Relaxed surfaces of TaW (Cmmm)

Miller indices refer to the conventional cell with roughly a = 3.2 Å, b = 4.6 Å, c = 4.5 Å. A slab's termination, or an adsorbate's site, needn't be the most stable one. Unless it was free, the lattice is the bulk crystal's, which may come from another functional.

A (010) slab (7 Ta and 7 W atoms), relaxed in r2SCAN:
14
Lattice="3.2258 0 0 0 4.5176 0 0 0 28.7209" pbc="T T F"
Ta 0 0 7.439
W 1.613 2.259 7.611
Ta 1.613 0 9.745
W 0 2.259 9.769
Ta 0 0 12.064
W 1.613 2.259 12.068
Ta 1.613 0 14.36
W 0 2.259 14.36
Ta 0 0 16.657
W 1.613 2.259 16.653
Ta 1.613 0 18.976
W 0 2.259 18.952
W 1.613 2.259 21.11
Ta 0 0 21.282

A (001) slab (3 Ta and 3 W atoms), relaxed in r2SCAN with the first 2 atoms held:
6
Lattice="2.812 0 0 -0.9618 2.6424 0 0 0 26.194" pbc="T T F"
W 0.925 1.321 11.968
Ta 0 0 14.226
W 0.925 1.321 7.511
Ta 0 0 9.694
W 0.925 1.321 16.497
Ta 0 0 18.692

A (111) slab (7 Ta and 7 W atoms), relaxed in r2SCAN:
14
Lattice="2.812 0 0 0.9618 5.2336 0 0 0 28.5853" pbc="T T F"
Ta 0.97 5.23 7.46
W 1.84 2.573 7.559
W 0.922 1.266 9.722
Ta 2.797 3.897 9.728
Ta 1.85 2.561 12.014
W 3.729 5.173 12.016
Ta 0.888 1.231 14.293
W 2.775 3.848 14.293
W 1.821 2.523 16.57
Ta 3.701 5.135 16.571
W 0.855 1.197 18.863
Ta 2.753 3.799 18.858
W 3.71 5.123 21.027
Ta 1.769 2.466 21.126

A (110) slab (12 Ta and 12 W atoms), relaxed in r2SCAN:
24
Lattice="2.812 0 0 0 9.0352 0 0 0 30.7545" pbc="T T F"
W 0.778 6.776 7.764
Ta 1.778 0.024 8.772
Ta 1.778 4.493 8.772
W 2.761 2.259 10.071
W 2.741 6.776 10.144
Ta 0.863 0.021 11.409
Ta 0.863 4.497 11.409
W 1.787 2.259 12.738
W 1.786 6.776 12.758
Ta 2.735 0.003 14.053
Ta 2.735 4.515 14.053
W 0.849 2.259 15.376
W 0.855 6.776 15.379
Ta 1.781 4.52 16.701
Ta 1.781 9.033 16.701
W 2.729 2.259 17.996
W 2.728 6.776 18.016
Ta 0.841 4.538 19.346
Ta 0.841 9.015 19.346
W 1.774 2.259 20.611
W 1.754 6.776 20.683
Ta 2.737 4.542 21.983
Ta 2.737 9.011 21.983
W 0.926 2.259 22.99
